Relaxed surfaces of Ni3Pt7 (R-3m)

Miller indices refer to the conventional cell with roughly a = 5.4 Å, c = 33.5 Å. A slab's termination, or an adsorbate's site, needn't be the most stable one. Unless it was free, the lattice is the bulk crystal's, which may come from another functional.

A (0001) slab (6 Ni and 14 Pt atoms, net moment 7.1 μB), relaxed in r2SCAN:
20
Lattice="5.4313 0 0 -2.7156 4.7036 0 0 0 22.9588" pbc="T T F"
Pt 0 0 7.087
Pt 2.716 0.012 7.122
Pt 1.368 2.346 7.122
Pt 4.063 2.346 7.122
Ni 2.716 1.568 9.428
Pt 0 1.566 9.466
Pt -1.359 3.921 9.466
Pt 1.359 3.921 9.466
Ni 1.358 0.784 11.479
Ni 4.073 0.784 11.479
Ni 0 3.136 11.479
Ni 2.716 3.136 11.479
Ni 0 0 13.53
Pt 2.716 0.002 13.492
Pt 1.359 2.351 13.492
Pt 4.072 2.351 13.492
Pt 0 1.556 15.837
Pt -1.368 3.926 15.837
Pt 1.368 3.926 15.837
Pt 2.716 1.568 15.872

A (0001) slab with H2O added as an adsorbate (2 H, 18 Ni, 1 O and 42 Pt atoms, net moment 23.1 μB), relaxed in r2SCAN with the first 36 atoms held:
63
Lattice="0 9.4072 0 -8.1469 4.7036 0 0 0 22.9588" pbc="T T F"
Pt 0 0 5.837
Pt -2.716 4.704 5.837
Pt -5.431 9.407 5.837
Pt -4.063 2.346 5.872
Pt -1.368 2.346 5.872
Pt -5.431 4.716 5.872
Pt 0 4.716 5.872
Pt -6.779 7.049 5.872
Pt -4.084 7.049 5.872
Pt -1.347 7.049 5.872
Pt -2.716 9.419 5.872
Pt -6.8 11.753 5.872
Ni -2.716 1.568 8.178
Pt 0 1.566 8.216
Pt -6.791 3.921 8.216
Pt -4.072 3.921 8.216
Pt -1.359 3.921 8.216
Ni -5.431 6.271 8.178
Pt -2.716 6.27 8.216
Ni 0 6.271 8.178
Pt -6.788 8.624 8.216
Pt -4.075 8.624 8.216
Pt -1.356 8.624 8.216
Pt -5.431 10.973 8.216
Ni -1.358 0.784 10.229
Ni -5.431 3.136 10.229
Ni -2.716 3.136 10.229
Ni 0 3.136 10.229
Ni -6.789 5.488 10.229
Ni -4.073 5.488 10.229
Ni -1.358 5.488 10.229
Ni -5.431 7.839 10.229
Ni -2.716 7.839 10.229
Ni 0 7.839 10.229
Ni -6.789 10.191 10.229
Ni -4.073 10.191 10.229
Pt -1.358 2.353 12.25
Pt -5.451 4.705 12.239
Pt -4.065 7.038 12.238
Pt -1.368 7.038 12.236
Pt -6.779 7.073 12.236
Pt -8.128 9.409 12.238
Pt -2.717 9.407 12.25
Pt -6.801 11.776 12.239
Pt -4.071 2.351 12.257
Ni -8.126 4.691 12.302
Ni -2.716 4.73 12.306
Ni -5.454 9.394 12.306
Pt -2.725 1.573 14.609
Pt -6.804 3.929 14.587
Pt -4.077 3.939 14.573
Pt -1.368 3.938 14.575
Pt -8.14 6.264 14.578
Pt -5.438 6.277 14.609
Pt -2.722 6.266 14.589
Pt -0.008 6.275 14.609
Pt -6.787 8.632 14.589
Pt -4.095 8.623 14.575
Pt -1.348 8.622 14.578
Pt -5.45 10.968 14.573
O -2.608 1.506 17.004
H -1.724 1.883 17.119
H -2.493 9.959 17.119

A (0001) slab with H2O added as an adsorbate (2 H, 18 Ni, 1 O and 42 Pt atoms, net moment 23.4 μB), relaxed in r2SCAN with the first 36 atoms held:
63
Lattice="0 9.4072 0 -8.1469 4.7036 0 0 0 22.9588" pbc="T T F"
Pt 0 0 5.837
Pt -2.716 4.704 5.837
Pt -5.431 9.407 5.837
Pt -4.063 2.346 5.872
Pt -1.368 2.346 5.872
Pt -5.431 4.716 5.872
Pt 0 4.716 5.872
Pt -6.779 7.049 5.872
Pt -4.084 7.049 5.872
Pt -1.347 7.049 5.872
Pt -2.716 9.419 5.872
Pt -6.8 11.753 5.872
Ni -2.716 1.568 8.178
Pt 0 1.566 8.216
Pt -6.791 3.921 8.216
Pt -4.072 3.921 8.216
Pt -1.359 3.921 8.216
Ni -5.431 6.271 8.178
Pt -2.716 6.27 8.216
Ni 0 6.271 8.178
Pt -6.788 8.624 8.216
Pt -4.075 8.624 8.216
Pt -1.356 8.624 8.216
Pt -5.431 10.973 8.216
Ni -1.358 0.784 10.229
Ni -5.431 3.136 10.229
Ni -2.716 3.136 10.229
Ni 0 3.136 10.229
Ni -6.789 5.488 10.229
Ni -4.073 5.488 10.229
Ni -1.358 5.488 10.229
Ni -5.431 7.839 10.229
Ni -2.716 7.839 10.229
Ni 0 7.839 10.229
Ni -6.789 10.191 10.229
Ni -4.073 10.191 10.229
Pt -1.352 2.336 12.232
Pt -5.434 4.704 12.24
Pt -1.365 7.039 12.233
Pt -6.788 7.052 12.237
Pt -4.075 7.05 12.235
Pt -8.131 9.406 12.24
Pt -2.732 9.407 12.24
Pt -4.063 2.364 12.255
Ni -8.129 4.7 12.297
Ni -2.73 4.705 12.295
Ni -5.434 9.385 12.339
Pt -6.798 11.769 12.26
Pt -2.702 1.572 14.607
Pt -0.005 1.566 14.579
Pt -6.81 3.945 14.576
Pt -4.059 3.944 14.581
Pt -1.369 3.929 14.578
Pt -5.434 6.28 14.616
Pt -2.718 6.268 14.58
Pt -0.019 6.276 14.604
Pt -6.789 8.627 14.578
Pt -4.077 8.626 14.582
Pt -1.354 8.633 14.578
Pt -5.439 10.986 14.58
O -5.322 10.946 16.966
H -4.848 10.111 17.083
H -4.649 11.631 17.088

A (0001) slab with NH3 added as an adsorbate (3 H, 1 N, 18 Ni and 42 Pt atoms, net moment 23.8 μB), relaxed in r2SCAN with the first 36 atoms held:
64
Lattice="0 9.4072 0 -8.1469 4.7036 0 0 0 22.9588" pbc="T T F"
Pt 0 0 5.837
Pt -2.716 4.704 5.837
Pt -5.431 9.407 5.837
Pt -4.063 2.346 5.872
Pt -1.368 2.346 5.872
Pt -5.431 4.716 5.872
Pt 0 4.716 5.872
Pt -6.779 7.049 5.872
Pt -4.084 7.049 5.872
Pt -1.347 7.049 5.872
Pt -2.716 9.419 5.872
Pt -6.8 11.753 5.872
Ni -2.716 1.568 8.178
Pt 0 1.566 8.216
Pt -6.791 3.921 8.216
Pt -4.072 3.921 8.216
Pt -1.359 3.921 8.216
Ni -5.431 6.271 8.178
Pt -2.716 6.27 8.216
Ni 0 6.271 8.178
Pt -6.788 8.624 8.216
Pt -4.075 8.624 8.216
Pt -1.356 8.624 8.216
Pt -5.431 10.973 8.216
Ni -1.358 0.784 10.229
Ni -5.431 3.136 10.229
Ni -2.716 3.136 10.229
Ni 0 3.136 10.229
Ni -6.789 5.488 10.229
Ni -4.073 5.488 10.229
Ni -1.358 5.488 10.229
Ni -5.431 7.839 10.229
Ni -2.716 7.839 10.229
Ni 0 7.839 10.229
Ni -6.789 10.191 10.229
Ni -4.073 10.191 10.229
Pt -5.414 4.702 12.234
Pt -0.018 4.702 12.234
Pt -6.799 7.041 12.234
Pt -4.08 7.07 12.234
Pt -1.35 7.071 12.234
Pt -6.779 11.745 12.234
Pt -1.362 2.351 12.271
Ni -2.714 4.689 12.303
Ni -5.419 9.416 12.301
Pt -2.714 9.411 12.272
Ni -0.013 9.413 12.303
Pt -4.071 11.756 12.271
Pt -6.792 3.921 14.583
Pt -4.073 3.949 14.586
Pt -1.359 3.948 14.587
Pt -8.122 6.256 14.586
Pt -5.431 6.271 14.606
Pt -2.716 6.268 14.583
Pt 0 6.271 14.606
Pt -6.786 8.624 14.583
Pt -4.099 8.608 14.586
Pt -1.332 8.609 14.587
Pt -5.456 10.959 14.587
Pt -2.716 1.567 14.657
N -2.717 10.974 16.756
H -1.85 1.978 17.087
H -3.507 2.113 17.085
H -2.795 10.018 17.085
